Relaxed structures from a DFT study of O at the (11-21)[1-100] symmetric tilt grain boundary in hcp Ti

They can include metastable forms and reference structures, such as a clean host or a free molecule. Learned potentials proposed many of the starting structures, and made any amorphous part.

A slab (OTi108, net moment 7.5 μB), relaxed in r2SCAN with the first 18 atoms held:
109
Lattice="7.6272 4.865 0 -7.6272 4.865 0 0 0 37.01" pbc="T T F"
Ti -0.97 3.308 15.317
Ti 4.115 3.308 15.317
Ti 1.572 8.173 15.317
Ti -0.056 0.52 16.17
Ti -2.598 5.385 16.17
Ti 2.486 5.385 16.17
Ti -3.851 2.805 16.9
Ti 1.233 2.805 16.9
Ti -1.309 7.67 16.9
Ti -5.126 5.236 17.321
Ti -0.042 5.236 17.321
Ti 5.043 5.236 17.321
Ti -1.321 2.948 18.048
Ti 3.763 2.948 18.048
Ti 1.221 7.813 18.048
Ti 0.301 0.866 18.909
Ti -2.242 5.731 18.909
Ti 2.843 5.731 18.909
Ti -2.886 4.073 6.487
Ti 2.194 4.078 6.486
Ti -0.347 8.945 6.487
Ti 1.711 1.142 7.073
Ti -0.831 6.008 7.074
Ti 4.253 6.008 7.073
Ti -0.217 3.356 7.692
Ti 4.868 3.357 7.692
Ti 2.327 8.22 7.692
Ti -1.118 0.783 8.473
Ti -3.659 5.647 8.473
Ti 1.426 5.647 8.473
Ti -2.781 3.007 9.03
Ti 2.304 3.006 9.028
Ti -0.238 7.872 9.028
Ti -6.155 5.228 9.729
Ti -1.07 5.228 9.73
Ti 4.015 5.229 9.73
Ti -0.262 2.583 10.489
Ti -2.805 7.448 10.489
Ti 2.28 7.448 10.489
Ti -3.569 4.724 11.183
Ti 1.517 4.723 11.183
Ti 6.602 4.723 11.183
Ti -2.746 2.061 11.898
Ti 2.339 2.061 11.898
Ti -0.204 6.926 11.898
Ti -6.182 4.306 12.621
Ti -1.097 4.306 12.621
Ti 3.988 4.306 12.621
Ti -0.183 1.675 13.226
Ti -2.725 6.54 13.226
Ti 2.36 6.54 13.226
Ti -3.658 3.958 13.954
Ti 1.427 3.958 13.954
Ti -1.116 8.823 13.954
Ti -5.391 6.151 14.678
Ti -0.307 6.151 14.678
Ti 4.778 6.151 14.678
Ti -4.122 3.714 19.542
Ti 0.963 3.716 19.542
Ti -1.582 8.579 19.54
Ti -2.39 1.529 20.259
Ti -4.929 6.395 20.26
Ti 0.152 6.397 20.262
Ti -1.44 4.099 21.007
Ti 3.648 4.1 21.012
Ti 1.106 8.967 21.006
Ti 0.193 1.871 21.6
Ti -2.352 6.736 21.6
Ti 2.729 6.738 21.597
Ti -4.005 4.51 22.298
Ti 1.077 4.509 22.296
Ti 6.172 4.512 22.289
Ti -2.321 2.296 23.057
Ti 2.761 2.296 23.063
Ti 0.226 7.163 23.062
Ti -6.606 4.992 23.742
Ti -1.527 4.99 23.743
Ti 3.552 5.004 23.735
Ti 0.184 2.786 24.422
Ti -2.365 7.682 24.399
Ti 2.724 7.661 24.427
Ti -4.009 5.402 25.167
Ti 1.075 5.365 25.164
Ti 6.144 5.387 25.171
Ti -2.309 3.183 25.816
Ti 2.784 3.198 25.824
Ti 0.213 8.09 25.82
Ti 1.05 0.994 26.535
Ti -1.494 5.816 26.527
Ti 3.578 5.869 26.522
Ti -4.849 3.67 27.282
Ti 0.226 3.655 27.311
Ti 5.295 3.673 27.299
O -0.652 7.38 27.562
Ti -1.51 1.433 28.009
Ti -4.076 6.308 28.008
Ti 1.046 6.297 28.001
Ti -2.386 4.107 28.555
Ti 2.723 4.105 28.564
Ti 0.185 8.966 28.587
Ti -1.464 6.649 29.349
Ti 3.6 6.674 29.341
Ti 1.066 1.824 29.362
Ti -4.649 4.455 29.958
Ti 0.464 4.481 29.967
Ti 5.527 4.475 29.989
Ti 3.503 2.516 30.543
Ti -1.622 2.562 30.536
Ti 0.96 7.35 30.595

A slab (OTi108, net moment 8.3 μB), relaxed in r2SCAN with the first 18 atoms held:
109
Lattice="7.6272 4.865 0 -7.6272 4.865 0 0 0 37.01" pbc="T T F"
Ti -0.97 3.308 15.317
Ti 4.115 3.308 15.317
Ti 1.572 8.173 15.317
Ti -0.056 0.52 16.17
Ti -2.598 5.385 16.17
Ti 2.486 5.385 16.17
Ti -3.851 2.805 16.9
Ti 1.233 2.805 16.9
Ti -1.309 7.67 16.9
Ti -5.126 5.236 17.321
Ti -0.042 5.236 17.321
Ti 5.043 5.236 17.321
Ti -1.321 2.948 18.048
Ti 3.763 2.948 18.048
Ti 1.221 7.813 18.048
Ti 0.301 0.866 18.909
Ti -2.242 5.731 18.909
Ti 2.843 5.731 18.909
Ti -2.884 4.075 6.489
Ti 2.194 4.082 6.488
Ti -0.347 8.952 6.489
Ti 1.713 1.144 7.072
Ti -0.829 6.01 7.073
Ti 4.255 6.01 7.072
Ti -0.219 3.353 7.689
Ti 4.866 3.354 7.691
Ti 2.325 8.216 7.689
Ti -1.119 0.783 8.476
Ti -3.661 5.645 8.475
Ti 1.424 5.645 8.477
Ti -2.783 3.006 9.031
Ti 2.303 3.005 9.029
Ti -0.239 7.871 9.028
Ti -6.155 5.227 9.727
Ti -1.071 5.227 9.728
Ti 4.014 5.228 9.729
Ti -0.261 2.583 10.489
Ti -2.804 7.448 10.488
Ti 2.28 7.449 10.489
Ti -3.568 4.724 11.184
Ti 1.517 4.723 11.185
Ti 6.602 4.723 11.184
Ti -2.747 2.06 11.897
Ti 2.338 2.06 11.896
Ti -0.204 6.925 11.896
Ti -6.182 4.305 12.62
Ti -1.097 4.305 12.62
Ti 3.988 4.305 12.62
Ti -0.183 1.674 13.227
Ti -2.725 6.539 13.226
Ti 2.36 6.539 13.227
Ti -3.658 3.957 13.955
Ti 1.427 3.957 13.954
Ti -1.115 8.822 13.954
Ti -5.391 6.15 14.677
Ti -0.306 6.15 14.677
Ti 4.779 6.15 14.677
Ti -4.123 3.712 19.538
Ti 0.964 3.714 19.541
Ti -1.577 8.58 19.542
Ti -2.389 1.529 20.264
Ti -4.93 6.391 20.256
Ti 0.153 6.394 20.26
Ti -1.44 4.1 21.011
Ti 3.645 4.098 21
Ti 1.103 8.965 21.013
Ti 0.192 1.874 21.595
Ti -2.352 6.741 21.602
Ti 2.734 6.737 21.594
Ti -4 4.509 22.292
Ti 1.083 4.513 22.302
Ti 6.17 4.515 22.305
Ti 2.765 2.288 23.049
Ti -2.317 2.285 23.079
Ti 0.217 7.158 23.067
Ti -6.615 5 23.742
Ti -1.526 4.997 23.734
Ti 3.563 4.999 23.72
Ti 0.178 2.781 24.42
Ti -2.362 7.661 24.429
Ti 2.725 7.654 24.406
Ti -4.028 5.397 25.157
Ti 1.056 5.4 25.169
Ti 6.156 5.395 25.219
Ti -2.306 3.213 25.819
Ti 2.792 3.216 25.778
Ti 0.251 8.066 25.829
Ti 1.078 1.045 26.532
Ti -1.489 5.912 26.517
Ti 3.592 5.893 26.494
Ti -4.872 3.612 27.288
Ti 0.176 3.626 27.315
Ti 5.245 3.687 27.399
Ti -4.073 6.312 27.867
Ti -1.532 1.486 28.003
Ti 1.066 6.282 27.964
Ti 2.627 3.99 28.497
Ti -2.424 4.128 28.549
Ti 0.191 8.975 28.488
Ti 3.574 6.547 29.331
Ti -1.413 6.681 29.298
Ti 0.903 1.734 29.68
Ti 0.39 4.457 29.925
Ti -4.752 4.41 30.019
Ti 5.719 4.57 30.04
Ti 3.632 2.556 30.469
Ti 0.904 7.385 30.506
Ti -1.758 2.622 30.588
O -5.258 6.059 30.877

A slab (OTi108, net moment 8.9 μB), relaxed in r2SCAN with the first 18 atoms held:
109
Lattice="7.6272 4.865 0 -7.6272 4.865 0 0 0 37.01" pbc="T T F"
Ti -0.97 3.308 15.317
Ti 4.115 3.308 15.317
Ti 1.572 8.173 15.317
Ti -0.056 0.52 16.17
Ti -2.598 5.385 16.17
Ti 2.486 5.385 16.17
Ti -3.851 2.805 16.9
Ti 1.233 2.805 16.9
Ti -1.309 7.67 16.9
Ti -5.126 5.236 17.321
Ti -0.042 5.236 17.321
Ti 5.043 5.236 17.321
Ti -1.321 2.948 18.048
Ti 3.763 2.948 18.048
Ti 1.221 7.813 18.048
Ti 0.301 0.866 18.909
Ti -2.242 5.731 18.909
Ti 2.843 5.731 18.909
Ti -0.666 9.152 6.415
Ti -2.764 3.929 6.45
Ti 2.066 4.091 6.466
O -4.557 4.77 6.612
Ti 1.593 1.151 6.965
Ti -0.743 6.039 7.063
Ti 4.193 6 7.112
Ti 2.26 8.078 7.551
Ti -0.203 3.38 7.766
Ti 4.836 3.366 7.76
Ti -3.62 5.604 8.353
Ti -1.167 0.833 8.498
Ti 1.422 5.593 8.553
Ti -0.222 7.917 8.947
Ti 2.335 2.943 8.999
Ti -2.82 3.007 9.08
Ti -6.174 5.243 9.726
Ti -1.11 5.275 9.743
Ti 3.987 5.226 9.797
Ti -0.275 2.601 10.508
Ti -2.835 7.441 10.467
Ti 2.257 7.465 10.471
Ti 1.521 4.706 11.195
Ti 6.592 4.711 11.169
Ti -3.591 4.752 11.176
Ti -2.754 2.07 11.91
Ti 2.336 2.066 11.925
Ti -0.194 6.928 11.888
Ti -6.188 4.309 12.616
Ti -1.108 4.311 12.625
Ti 3.993 4.309 12.643
Ti -0.186 1.678 13.221
Ti -2.717 6.545 13.211
Ti 2.359 6.55 13.212
Ti -3.669 3.975 13.954
Ti 1.418 3.969 13.961
Ti -1.116 8.827 13.952
Ti -5.4 6.156 14.678
Ti -0.312 6.156 14.674
Ti 4.771 6.162 14.681
Ti -4.123 3.714 19.541
Ti 0.962 3.714 19.541
Ti -1.581 8.579 19.541
Ti -2.389 1.53 20.259
Ti -4.931 6.395 20.259
Ti 0.154 6.396 20.259
Ti -1.439 4.102 21.009
Ti 3.646 4.101 21.009
Ti 1.104 8.967 21.009
Ti 0.19 1.873 21.599
Ti -2.352 6.738 21.599
Ti 2.733 6.738 21.599
Ti -4.004 4.512 22.296
Ti 1.081 4.512 22.296
Ti 6.166 4.512 22.296
Ti -2.321 2.291 23.062
Ti 2.764 2.291 23.062
Ti 0.222 7.156 23.062
Ti -6.617 4.999 23.739
Ti -1.532 4.999 23.739
Ti 3.553 4.999 23.739
Ti 0.186 2.798 24.419
Ti -2.357 7.663 24.419
Ti 2.728 7.663 24.419
Ti -4.019 5.407 25.175
Ti 1.066 5.407 25.175
Ti 6.15 5.407 25.175
Ti -2.309 3.202 25.82
Ti 2.776 3.202 25.82
Ti 0.234 8.066 25.82
Ti 1.043 1.021 26.511
Ti -1.499 5.886 26.511
Ti 3.585 5.885 26.511
Ti -4.879 3.654 27.3
Ti 0.206 3.654 27.301
Ti 5.291 3.654 27.3
Ti -1.524 1.453 27.987
Ti -4.067 6.318 27.986
Ti 1.018 6.318 27.987
Ti -2.388 4.108 28.54
Ti 2.698 4.107 28.54
Ti 0.155 8.972 28.54
Ti 1.06 1.806 29.341
Ti -1.483 6.672 29.341
Ti 3.602 6.672 29.34
Ti 5.53 4.464 29.95
Ti -4.64 4.464 29.95
Ti 0.446 4.464 29.95
Ti -1.609 2.538 30.523
Ti 3.476 2.532 30.523
Ti 0.93 7.403 30.523

A slab (OTi108, net moment 3.2 μB), relaxed in r2SCAN with the first 18 atoms held:
109
Lattice="7.6272 4.865 0 -7.6272 4.865 0 0 0 37.01" pbc="T T F"
Ti -0.97 3.308 15.317
Ti 4.115 3.308 15.317
Ti 1.572 8.173 15.317
Ti -0.056 0.52 16.17
Ti -2.598 5.385 16.17
Ti 2.486 5.385 16.17
Ti -3.851 2.805 16.9
Ti 1.233 2.805 16.9
Ti -1.309 7.67 16.9
Ti -5.126 5.236 17.321
Ti -0.042 5.236 17.321
Ti 5.043 5.236 17.321
Ti -1.321 2.948 18.048
Ti 3.763 2.948 18.048
Ti 1.221 7.813 18.048
Ti 0.301 0.866 18.909
Ti -2.242 5.731 18.909
Ti 2.843 5.731 18.909
Ti -2.888 4.079 6.49
Ti 2.197 4.08 6.49
Ti -0.345 8.944 6.49
Ti 1.714 1.143 7.074
Ti -0.828 6.008 7.074
Ti 4.256 6.008 7.074
Ti -0.218 3.351 7.69
Ti 4.867 3.35 7.689
Ti 2.324 8.215 7.689
Ti -1.118 0.778 8.477
Ti -3.66 5.643 8.477
Ti 1.424 5.644 8.477
Ti -2.781 3.003 9.03
Ti 2.303 3.003 9.03
Ti -0.239 7.868 9.03
Ti -6.155 5.224 9.728
Ti -1.07 5.224 9.729
Ti 4.015 5.224 9.728
Ti -0.26 2.581 10.489
Ti -2.803 7.446 10.489
Ti 2.282 7.446 10.489
Ti -3.567 4.721 11.186
Ti 1.518 4.721 11.186
Ti 6.603 4.721 11.186
Ti -2.746 2.058 11.897
Ti 2.339 2.058 11.896
Ti -0.203 6.923 11.897
Ti -6.181 4.303 12.621
Ti -1.096 4.302 12.621
Ti 3.989 4.303 12.621
Ti -0.181 1.672 13.228
Ti -2.724 6.537 13.228
Ti 2.361 6.537 13.228
Ti -3.657 3.954 13.955
Ti 1.428 3.953 13.955
Ti -1.115 8.819 13.955
Ti -5.389 6.147 14.678
Ti -0.304 6.147 14.678
Ti 4.781 6.147 14.678
Ti -4.157 3.737 19.524
Ti 0.929 3.737 19.524
Ti -1.614 8.603 19.523
Ti -2.402 1.575 20.231
Ti -4.944 6.439 20.23
Ti 0.141 6.44 20.23
Ti -1.439 4.1 21.087
Ti 3.645 4.099 21.082
Ti 1.101 8.964 21.087
Ti 0.257 1.914 21.582
Ti -2.284 6.779 21.579
Ti 2.799 6.779 21.581
Ti -3.981 4.574 22.21
Ti 1.105 4.575 22.212
Ti 6.188 4.574 22.211
Ti -2.366 2.22 23.26
Ti 2.718 2.216 23.253
Ti 0.174 7.082 23.263
Ti -6.792 4.995 23.746
Ti -1.708 4.993 23.749
Ti 3.383 4.996 23.742
Ti 0.161 2.878 24.267
Ti -2.385 7.728 24.266
Ti 2.699 7.735 24.267
Ti -3.975 5.265 25.512
Ti 1.12 5.288 25.514
Ti 6.195 5.262 25.509
Ti -2.03 3.184 25.897
Ti 3.054 3.19 25.89
Ti 0.515 8.056 25.9
Ti 1.095 1.13 26.325
Ti -1.442 6.012 26.327
Ti 3.651 6.01 26.32
Ti 0.149 3.441 27.725
Ti -4.928 3.405 27.826
Ti 5.195 3.378 27.853
Ti -1.852 1.376 28.141
Ti -4.444 6.271 28.115
Ti 0.631 6.29 28.168
Ti 2.664 4.299 28.333
Ti -2.364 4.303 28.367
Ti 0.143 9.116 28.374
Ti 0.943 1.604 29.743
Ti 3.579 6.387 29.83
Ti -1.635 6.398 30.023
Ti 0.801 4.638 30.279
Ti 5.901 4.572 30.284
Ti -1.534 2.859 30.444
Ti -4.128 4.758 30.389
Ti 1.102 7.747 30.449
Ti 3.566 2.922 30.523
O -3.195 6.224 31.204

A slab (Ti108, net moment 1.4 μB), relaxed in r2SCAN with the first 18 atoms held:
108
Lattice="7.6272 4.865 0 -7.6272 4.865 0 0 0 37.01" pbc="T T F"
Ti -0.97 3.308 15.317
Ti 4.115 3.308 15.317
Ti 1.572 8.173 15.317
Ti -0.056 0.52 16.17
Ti -2.598 5.385 16.17
Ti 2.486 5.385 16.17
Ti -3.851 2.805 16.9
Ti 1.233 2.805 16.9
Ti -1.309 7.67 16.9
Ti -5.126 5.236 17.321
Ti -0.042 5.236 17.321
Ti 5.043 5.236 17.321
Ti -1.321 2.948 18.048
Ti 3.763 2.948 18.048
Ti 1.221 7.813 18.048
Ti 0.301 0.866 18.909
Ti -2.242 5.731 18.909
Ti 2.843 5.731 18.909
Ti -2.89 4.083 6.489
Ti 2.195 4.083 6.489
Ti -0.347 8.948 6.488
Ti 1.713 1.145 7.073
Ti -0.83 6.011 7.073
Ti 4.255 6.011 7.073
Ti -0.22 3.353 7.688
Ti 4.865 3.353 7.688
Ti 2.322 8.218 7.688
Ti -1.12 0.781 8.476
Ti -3.662 5.646 8.476
Ti 1.423 5.646 8.476
Ti -2.783 3.006 9.029
Ti 2.302 3.006 9.029
Ti -0.241 7.871 9.029
Ti -6.156 5.227 9.728
Ti -1.071 5.227 9.728
Ti 4.014 5.227 9.728
Ti -0.262 2.584 10.488
Ti -2.805 7.449 10.488
Ti 2.28 7.449 10.488
Ti -3.568 4.724 11.185
Ti 1.516 4.724 11.185
Ti 6.601 4.724 11.185
Ti -2.747 2.06 11.896
Ti 2.338 2.061 11.896
Ti -0.205 6.926 11.896
Ti -6.182 4.305 12.62
Ti -1.097 4.305 12.62
Ti 3.987 4.306 12.62
Ti -0.183 1.675 13.226
Ti -2.725 6.54 13.226
Ti 2.359 6.54 13.226
Ti -3.658 3.957 13.955
Ti 1.427 3.957 13.955
Ti -1.115 8.822 13.955
Ti -5.391 6.15 14.677
Ti -0.306 6.15 14.677
Ti 4.778 6.15 14.677
Ti -4.123 3.715 19.54
Ti 0.961 3.714 19.539
Ti -1.582 8.58 19.538
Ti -2.39 1.532 20.26
Ti -4.932 6.396 20.262
Ti 0.154 6.396 20.259
Ti -1.438 4.1 21.009
Ti 3.647 4.101 21.01
Ti 1.104 8.965 21.008
Ti 0.191 1.875 21.597
Ti -2.348 6.739 21.597
Ti 2.735 6.741 21.601
Ti -3.998 4.512 22.294
Ti 1.086 4.512 22.29
Ti 6.17 4.513 22.288
Ti -2.32 2.29 23.071
Ti 2.768 2.289 23.071
Ti 0.223 7.155 23.07
Ti -6.617 4.999 23.725
Ti -1.531 4.996 23.735
Ti 3.553 4.998 23.735
Ti 0.19 2.8 24.417
Ti -2.352 7.664 24.413
Ti 2.726 7.669 24.422
Ti -4.011 5.395 25.188
Ti 1.075 5.4 25.177
Ti 6.161 5.404 25.172
Ti -2.291 3.208 25.831
Ti 2.792 3.2 25.823
Ti 0.259 8.07 25.823
Ti 1.068 1.014 26.49
Ti -1.484 5.895 26.493
Ti 3.597 5.899 26.487
Ti 0.216 3.639 27.314
Ti 5.301 3.656 27.295
Ti -4.875 3.645 27.387
Ti -1.521 1.436 27.955
Ti -4.036 6.319 27.975
Ti 1.006 6.299 27.976
Ti -2.328 4.099 28.544
Ti 2.727 4.113 28.53
Ti 0.16 8.993 28.535
Ti 1.116 1.795 29.318
Ti -1.505 6.659 29.341
Ti 3.642 6.653 29.358
Ti 0.495 4.472 29.974
Ti 5.53 4.462 29.976
Ti -4.514 4.553 30.045
Ti -1.495 2.457 30.506
Ti 1.043 7.463 30.465
Ti 3.428 2.539 30.55

A slab (Ti108, net moment 4.9 μB), relaxed in r2SCAN with the first 18 atoms held:
108
Lattice="7.6272 4.865 0 -7.6272 4.865 0 0 0 37.01" pbc="T T F"
Ti -0.97 3.308 15.317
Ti 4.114 3.308 15.317
Ti 1.572 8.173 15.317
Ti -0.056 0.52 16.17
Ti -2.599 5.385 16.17
Ti 2.486 5.385 16.17
Ti -3.852 2.805 16.899
Ti 1.233 2.805 16.899
Ti -1.309 7.67 16.899
Ti -5.127 5.236 17.321
Ti -0.042 5.236 17.321
Ti 5.043 5.236 17.321
Ti -1.322 2.948 18.048
Ti 3.763 2.948 18.048
Ti 1.221 7.813 18.048
Ti 0.3 0.866 18.909
Ti -2.242 5.731 18.909
Ti 2.843 5.731 18.909
Ti -2.886 4.08 6.49
Ti 2.196 4.083 6.489
Ti -0.346 8.949 6.49
Ti 1.715 1.144 7.073
Ti -0.827 6.01 7.073
Ti 4.257 6.01 7.073
Ti -0.218 3.353 7.69
Ti 4.867 3.353 7.691
Ti 2.325 8.217 7.69
Ti -1.119 0.781 8.477
Ti -3.661 5.646 8.477
Ti 1.423 5.646 8.478
Ti -2.782 3.006 9.03
Ti 2.303 3.005 9.03
Ti -0.239 7.871 9.029
Ti -6.156 5.227 9.728
Ti -1.071 5.227 9.728
Ti 4.014 5.228 9.728
Ti -0.262 2.584 10.489
Ti -2.804 7.449 10.489
Ti 2.281 7.449 10.489
Ti -3.568 4.724 11.185
Ti 1.517 4.723 11.185
Ti 6.602 4.723 11.185
Ti -2.746 2.06 11.897
Ti 2.338 2.06 11.897
Ti -0.204 6.925 11.897
Ti -6.182 4.305 12.621
Ti -1.097 4.305 12.621
Ti 3.987 4.305 12.621
Ti -0.182 1.674 13.227
Ti -2.725 6.539 13.227
Ti 2.36 6.539 13.227
Ti -3.658 3.957 13.955
Ti 1.427 3.957 13.955
Ti -1.115 8.822 13.955
Ti -5.391 6.15 14.678
Ti -0.306 6.15 14.678
Ti 4.779 6.15 14.678
Ti -4.121 3.712 19.539
Ti 0.964 3.712 19.539
Ti -1.579 8.577 19.539
Ti -2.387 1.528 20.26
Ti -4.93 6.393 20.261
Ti 0.155 6.393 20.261
Ti -1.437 4.098 21.006
Ti 3.648 4.098 21.007
Ti 1.106 8.964 21.007
Ti 0.193 1.873 21.6
Ti -2.349 6.737 21.6
Ti 2.736 6.737 21.6
Ti -3.999 4.51 22.292
Ti 1.086 4.509 22.295
Ti 6.17 4.509 22.292
Ti -2.315 2.29 23.066
Ti 2.769 2.289 23.066
Ti 0.227 7.155 23.066
Ti -6.613 4.997 23.733
Ti -1.526 4.997 23.733
Ti 3.558 4.996 23.735
Ti 0.191 2.8 24.424
Ti -2.348 7.662 24.422
Ti 2.736 7.665 24.42
Ti -4.008 5.404 25.173
Ti 1.075 5.404 25.177
Ti 6.16 5.402 25.174
Ti -2.296 3.205 25.824
Ti 2.788 3.205 25.825
Ti 0.246 8.065 25.825
Ti 1.06 1.016 26.493
Ti -1.477 5.878 26.504
Ti 3.597 5.883 26.5
Ti 0.224 3.647 27.329
Ti 5.304 3.649 27.308
Ti -4.861 3.65 27.305
Ti -1.526 1.447 27.966
Ti -4.06 6.309 27.96
Ti 1.042 6.315 27.986
Ti 0.182 8.988 28.545
Ti -2.367 4.123 28.553
Ti 2.735 4.106 28.553
Ti 1.091 1.808 29.346
Ti -1.454 6.676 29.332
Ti 3.622 6.672 29.338
Ti -4.641 4.484 29.975
Ti 0.48 4.498 29.963
Ti 5.562 4.482 29.967
Ti -1.534 2.519 30.505
Ti 3.547 2.483 30.514
Ti 0.91 7.425 30.53

A slab (OTi108, net moment 4.8 μB), relaxed in r2SCAN with the first 18 atoms held:
109
Lattice="7.6272 4.865 0 -7.6272 4.865 0 0 0 37.01" pbc="T T F"
Ti -0.97 3.308 15.317
Ti 4.115 3.308 15.317
Ti 1.572 8.173 15.317
Ti -0.056 0.52 16.17
Ti -2.598 5.385 16.17
Ti 2.486 5.385 16.17
Ti -3.851 2.805 16.9
Ti 1.233 2.805 16.9
Ti -1.309 7.67 16.9
Ti -5.126 5.236 17.321
Ti -0.042 5.236 17.321
Ti 5.043 5.236 17.321
Ti -1.321 2.948 18.048
Ti 3.763 2.948 18.048
Ti 1.221 7.813 18.048
Ti 0.301 0.866 18.909
Ti -2.242 5.731 18.909
Ti 2.843 5.731 18.909
Ti -2.889 4.084 6.489
Ti 2.197 4.083 6.489
Ti -0.346 8.947 6.489
Ti 1.715 1.144 7.072
Ti -0.828 6.009 7.072
Ti 4.257 6.009 7.072
Ti -0.217 3.352 7.69
Ti 4.867 3.352 7.689
Ti 2.325 8.217 7.69
Ti -1.119 0.78 8.477
Ti -3.661 5.646 8.477
Ti 1.424 5.646 8.477
Ti -2.782 3.005 9.029
Ti 2.303 3.006 9.029
Ti -0.239 7.871 9.029
Ti -6.156 5.227 9.728
Ti -1.071 5.227 9.727
Ti 4.014 5.227 9.727
Ti -0.262 2.583 10.489
Ti -2.804 7.448 10.489
Ti 2.281 7.448 10.489
Ti -3.568 4.723 11.185
Ti 1.517 4.723 11.185
Ti 6.602 4.723 11.185
Ti -2.746 2.06 11.897
Ti 2.339 2.06 11.896
Ti -0.204 6.925 11.897
Ti -6.182 4.305 12.62
Ti -1.097 4.305 12.62
Ti 3.988 4.305 12.62
Ti -0.182 1.674 13.227
Ti -2.725 6.54 13.226
Ti 2.36 6.54 13.227
Ti -3.658 3.957 13.955
Ti 1.427 3.957 13.954
Ti -1.115 8.822 13.954
Ti -5.391 6.15 14.677
Ti -0.306 6.15 14.677
Ti 4.779 6.15 14.677
Ti -4.123 3.713 19.537
Ti 0.963 3.713 19.54
Ti -1.579 8.579 19.538
Ti -2.388 1.533 20.262
Ti -4.929 6.395 20.257
Ti 0.157 6.396 20.26
Ti -1.436 4.101 21.013
Ti 3.65 4.101 21.004
Ti 1.107 8.967 21.009
Ti 0.192 1.877 21.601
Ti -2.345 6.739 21.603
Ti 2.738 6.741 21.598
Ti -3.995 4.512 22.289
Ti 1.089 4.512 22.295
Ti 6.174 4.514 22.289
Ti -2.317 2.293 23.081
Ti 2.768 2.288 23.055
Ti 0.23 7.152 23.07
Ti -6.616 5.001 23.731
Ti -1.524 4.994 23.742
Ti 3.555 4.999 23.726
Ti 0.193 2.806 24.426
Ti -2.341 7.67 24.413
Ti 2.737 7.669 24.42
Ti -4.011 5.414 25.16
Ti 1.08 5.406 25.189
Ti 6.172 5.417 25.182
Ti 2.79 3.192 25.803
Ti 0.253 8.06 25.827
Ti -2.304 3.222 25.857
Ti 1.079 1.009 26.482
Ti -1.472 5.888 26.514
Ti 3.602 5.879 26.469
Ti -4.837 3.625 27.319
Ti 0.202 3.639 27.332
Ti 5.304 3.64 27.282
Ti -4.031 6.28 27.935
Ti -1.568 1.448 27.963
Ti 1.043 6.336 28.018
Ti 2.755 4.09 28.482
Ti 0.144 8.998 28.549
Ti -2.316 4.128 28.698
Ti 1.122 1.811 29.314
Ti -1.443 6.709 29.334
Ti 3.632 6.673 29.386
O -3.15 5.717 29.826
Ti 5.497 4.445 29.981
Ti -4.736 4.471 29.97
Ti 0.613 4.483 29.964
Ti -1.399 2.379 30.506
Ti 3.505 2.481 30.496
Ti 0.865 7.472 30.564

A slab (OTi108, net moment 7.5 μB), relaxed in r2SCAN with the first 18 atoms held:
109
Lattice="7.6272 4.865 0 -7.6272 4.865 0 0 0 37.01" pbc="T T F"
Ti -0.97 3.308 15.317
Ti 4.115 3.308 15.317
Ti 1.572 8.173 15.317
Ti -0.056 0.52 16.17
Ti -2.598 5.385 16.17
Ti 2.486 5.385 16.17
Ti -3.851 2.805 16.9
Ti 1.233 2.805 16.9
Ti -1.309 7.67 16.9
Ti -5.126 5.236 17.321
Ti -0.042 5.236 17.321
Ti 5.043 5.236 17.321
Ti -1.321 2.948 18.048
Ti 3.763 2.948 18.048
Ti 1.221 7.813 18.048
Ti 0.301 0.866 18.909
Ti -2.242 5.731 18.909
Ti 2.843 5.731 18.909
Ti -2.942 3.982 6.419
Ti 2.043 4.155 6.417
Ti -0.34 8.998 6.465
Ti 1.716 1.18 7.062
Ti -0.912 5.997 7.079
Ti 4.167 6.011 7.067
Ti 4.797 3.388 7.628
Ti -0.27 3.383 7.694
Ti 2.274 8.226 7.65
Ti -1.159 0.781 8.45
Ti -3.654 5.582 8.441
Ti 1.407 5.654 8.452
O -1.958 6.726 8.684
Ti -2.822 2.999 9.03
Ti 2.273 3.034 8.985
Ti -0.287 7.911 9.039
Ti -6.163 5.228 9.71
Ti 3.999 5.206 9.739
Ti -1.081 5.188 9.782
Ti -0.277 2.564 10.479
Ti 2.248 7.45 10.474
Ti -2.808 7.472 10.451
Ti -3.599 4.687 11.187
Ti 1.49 4.709 11.187
Ti 6.594 4.721 11.205
Ti -2.753 2.066 11.906
Ti 2.34 2.074 11.884
Ti -0.205 6.96 11.92
Ti -6.18 4.315 12.617
Ti -1.09 4.301 12.618
Ti 3.984 4.301 12.619
Ti -0.177 1.685 13.226
Ti -2.725 6.545 13.203
Ti 2.358 6.549 13.214
Ti -3.654 3.964 13.964
Ti 1.431 3.963 13.96
Ti -1.115 8.832 13.971
Ti 4.771 6.149 14.673
Ti -5.39 6.153 14.673
Ti -0.313 6.151 14.675
Ti -4.123 3.714 19.541
Ti 0.962 3.714 19.541
Ti -1.581 8.579 19.541
Ti -2.389 1.53 20.259
Ti -4.931 6.395 20.259
Ti 0.154 6.395 20.259
Ti -1.439 4.101 21.009
Ti 3.646 4.101 21.009
Ti 1.103 8.966 21.009
Ti 0.19 1.873 21.599
Ti -2.352 6.738 21.599
Ti 2.733 6.738 21.598
Ti -4.004 4.512 22.295
Ti 1.081 4.512 22.296
Ti 6.166 4.511 22.296
Ti -2.321 2.291 23.062
Ti 2.764 2.291 23.061
Ti 0.222 7.156 23.062
Ti -6.616 4.998 23.739
Ti -1.532 4.999 23.739
Ti 3.553 4.998 23.739
Ti 0.185 2.798 24.419
Ti -2.357 7.662 24.419
Ti 2.728 7.662 24.419
Ti -4.019 5.407 25.175
Ti 1.066 5.406 25.176
Ti 6.15 5.407 25.175
Ti -2.308 3.201 25.82
Ti 2.776 3.202 25.819
Ti 0.234 8.066 25.819
Ti 1.042 1.02 26.51
Ti -1.499 5.885 26.511
Ti 3.585 5.885 26.511
Ti -4.88 3.655 27.3
Ti 0.205 3.652 27.303
Ti 5.291 3.653 27.3
Ti -1.525 1.452 27.987
Ti -4.068 6.318 27.983
Ti 1.018 6.316 27.988
Ti -2.389 4.109 28.54
Ti 2.698 4.106 28.54
Ti 0.155 8.971 28.539
Ti 1.061 1.803 29.341
Ti -1.485 6.672 29.342
Ti 3.601 6.672 29.339
Ti 5.531 4.465 29.949
Ti -4.64 4.465 29.951
Ti 0.446 4.463 29.951
Ti -1.608 2.544 30.521
Ti 3.479 2.525 30.523
Ti 0.924 7.404 30.524
